Relaxed structures: ZnO/Mg0.1875Cd0.125Zn0.6875O on ZnO(0001)

Each layer is strained to the substrate's lattice, and an alloy is one quasirandom cell.

Bulk Mg0.1875Cd0.125Zn0.6875O, strained in its (0001) plane (2 Cd, 3 Mg, 16 O and 11 Zn atoms), relaxed in r2SCAN+rVV10:
32
Lattice="6.456 0 0 -3.228 5.5911 0 0 0 10.7146" pbc="T T T"
O 1.605 0.914 0.641
O 4.867 0.944 0.637
O -0.024 3.724 0.629
O 3.261 3.747 0.596
Zn 3.225 1.883 1.23
Zn 1.62 4.639 1.221
Zn 0.023 1.88 1.311
Mg -1.606 4.66 1.305
O 3.11 1.808 3.169
O 1.503 4.582 3.162
O 0.105 1.915 3.28
O -1.533 4.725 3.267
Mg 1.617 0.932 3.979
Zn -0.023 3.727 3.988
Cd 4.831 0.926 4.077
Cd 3.221 3.722 4.123
O 1.623 0.937 5.98
O 0.004 3.73 6
O 4.84 0.93 6.251
O 3.228 3.726 6.293
Zn 0.039 1.88 6.735
Zn -1.567 4.694 6.746
Zn 3.188 1.827 6.818
Zn 1.567 4.643 6.813
O 0.02 1.871 8.702
O -1.608 4.666 8.711
O 3.22 1.857 8.774
O 1.605 4.653 8.771
Mg 3.233 3.73 9.342
Zn 1.608 0.923 9.403
Zn 4.859 0.939 9.374
Zn -0.013 3.724 9.39

A superlattice of the two layers (4 Cd, 5 Mg, 48 O and 39 Zn atoms), relaxed in r2SCAN:
96
Lattice="6.456 0 0 -3.228 5.5911 0 0 0 31.7108" pbc="T T T"
O 1.609 0.937 0.558
O -0.01 3.73 0.579
O 4.83 0.931 0.83
O 3.216 3.728 0.842
Zn 0.027 1.882 1.301
Zn -1.589 4.688 1.304
Zn 3.177 1.839 1.368
Zn 1.563 4.638 1.367
O 0.015 1.884 3.273
O 3.211 1.865 3.327
O -1.599 4.682 3.274
O 1.596 4.661 3.327
Zn 4.853 0.95 3.908
Zn 3.239 3.746 3.906
Zn 1.601 0.938 3.96
Zn -0.014 3.732 3.958
O 1.619 0.945 5.917
O 4.86 0.952 5.882
O 0.005 3.74 5.915
O 3.246 3.747 5.881
Zn 3.246 1.884 6.515
Zn 1.632 4.678 6.514
Zn 0.007 1.878 6.552
Zn -1.607 4.673 6.551
O 0.019 1.877 8.512
O 3.25 1.88 8.484
O -1.595 4.673 8.511
O 1.636 4.675 8.484
Zn 1.641 0.949 9.129
Zn 4.857 0.943 9.129
Zn 0.026 3.745 9.13
Zn 3.243 3.739 9.13
O 1.64 0.941 11.094
O 4.861 0.938 11.094
O 0.026 3.737 11.095
O 3.248 3.734 11.095
Zn 0.023 1.87 11.719
Zn 3.252 1.872 11.735
Zn -1.591 4.667 11.723
Zn 1.638 4.668 11.736
O 0.015 1.859 13.683
O 3.246 1.862 13.703
O -1.598 4.657 13.687
O 1.631 4.658 13.703
Zn 1.624 0.929 14.325
Zn 4.864 0.934 14.337
Zn 0.013 3.717 14.321
Zn 3.248 3.727 14.335
O 1.606 0.902 16.283
O 4.861 0.933 16.308
O -0.022 3.717 16.279
O 3.26 3.735 16.305
Zn 0.027 1.871 16.943
Zn 3.214 1.858 16.887
Zn 1.608 4.634 16.878
Mg -1.594 4.656 16.949
O 3.101 1.794 18.827
O 1.492 4.573 18.818
O 0.109 1.904 18.919
O -1.531 4.726 18.907
Mg 1.61 0.923 19.624
Zn -0.032 3.712 19.626
Cd 4.832 0.921 19.707
Cd 3.222 3.718 19.743
O 1.605 0.924 21.615
O -0.015 3.718 21.635
O 4.825 0.919 21.884
O 3.21 3.713 21.917
Zn 3.172 1.817 22.434
Zn 0.023 1.868 22.357
Zn 1.552 4.631 22.429
Zn -1.59 4.678 22.365
O 0.007 1.862 24.321
O -1.624 4.656 24.33
O 3.205 1.856 24.393
O 1.599 4.642 24.39
Zn 1.595 0.915 25.008
Zn 4.843 0.931 24.973
Zn -0.025 3.717 24.988
Mg 3.225 3.724 24.957
O -0.038 3.717 26.943
O 3.256 3.744 26.919
O 1.591 0.903 26.959
O 4.856 0.939 26.951
Zn 3.211 1.873 27.528
Zn 1.606 4.634 27.517
Zn 0.012 1.874 27.616
Mg -1.611 4.655 27.616
O 3.091 1.797 29.467
O 1.48 4.58 29.457
O 0.095 1.908 29.586
O -1.54 4.728 29.57
Mg 1.604 0.929 30.277
Zn -0.037 3.72 30.281
Cd 4.815 0.921 30.363
Cd 3.207 3.72 30.384

A superlattice of the two layers (4 Cd, 4 Mg, 48 O and 40 Zn atoms), relaxed in r2SCAN:
96
Lattice="6.456 0 0 -3.228 5.5911 0 0 0 31.7108" pbc="T T T"
O 0.018 1.875 0.635
O -1.595 4.674 0.643
O 3.219 1.859 0.698
O 1.604 4.656 0.698
Zn 1.605 0.932 1.318
Zn 4.859 0.943 1.289
Zn -0.007 3.723 1.315
Zn 3.244 3.739 1.287
O 1.616 0.936 3.276
O 4.852 0.94 3.257
O 0.003 3.731 3.274
O 3.238 3.735 3.256
Zn 0.003 1.868 3.91
Zn 3.238 1.872 3.896
Zn -1.61 4.663 3.909
Zn 1.624 4.666 3.896
O 0.007 1.87 5.872
O 3.237 1.871 5.861
O -1.607 4.665 5.872
O 1.623 4.667 5.861
Zn 1.625 0.94 6.504
Zn 4.848 0.938 6.505
Zn 0.01 3.736 6.504
Zn 3.233 3.733 6.505
O 1.625 0.941 8.467
O 4.848 0.938 8.469
O 0.011 3.736 8.468
O 3.233 3.733 8.469
Zn 0.008 1.87 9.099
Zn 3.237 1.871 9.112
Zn -1.607 4.667 9.097
Zn 1.623 4.667 9.112
O 0.004 1.866 11.058
O 3.235 1.869 11.077
O -1.611 4.664 11.056
O 1.621 4.665 11.076
Zn 1.614 0.933 11.697
Zn 4.853 0.94 11.714
Zn -0.002 3.728 11.688
Zn 3.239 3.735 11.71
O -0.016 3.719 13.645
O 1.603 0.924 13.654
O 4.859 0.94 13.68
O 3.245 3.737 13.674
Zn 0.015 1.875 14.323
Zn 3.22 1.862 14.27
Zn 1.601 4.648 14.261
Zn -1.599 4.664 14.326
O 3.106 1.799 16.202
O 1.497 4.579 16.193
O 0.106 1.904 16.292
O -1.53 4.726 16.295
Mg 1.612 0.929 16.986
Zn -0.026 3.712 16.989
Cd 4.832 0.923 17.089
Cd 3.22 3.719 17.123
O 1.613 0.928 18.976
O -0.006 3.721 18.997
O 4.826 0.919 19.26
O 3.216 3.718 19.295
Zn 0.027 1.87 19.715
Zn -1.578 4.684 19.731
Zn 3.174 1.82 19.811
Zn 1.555 4.631 19.81
O 0.012 1.864 21.68
O -1.614 4.658 21.694
O 3.214 1.857 21.765
O 1.604 4.644 21.766
Zn 4.852 0.934 22.347
Mg 3.234 3.727 22.32
Zn 1.6 0.916 22.367
Zn -0.02 3.716 22.36
O 1.599 0.904 24.318
O 4.861 0.94 24.321
O -0.031 3.719 24.311
O 3.264 3.744 24.281
Zn 3.216 1.877 24.9
Zn 1.616 4.634 24.885
Zn 0.02 1.873 24.974
Mg -1.605 4.658 24.977
O 3.099 1.799 26.837
O 1.492 4.579 26.822
O 0.104 1.908 26.945
O -1.535 4.731 26.93
Mg 1.611 0.93 27.641
Zn -0.031 3.721 27.639
Cd 4.826 0.922 27.726
Cd 3.216 3.721 27.757
O 1.618 0.936 29.635
O -0.001 3.73 29.651
O 4.835 0.929 29.903
O 3.226 3.728 29.924
Zn 0.033 1.879 30.373
Zn -1.578 4.688 30.384
Zn 3.185 1.838 30.453
Zn 1.571 4.638 30.451
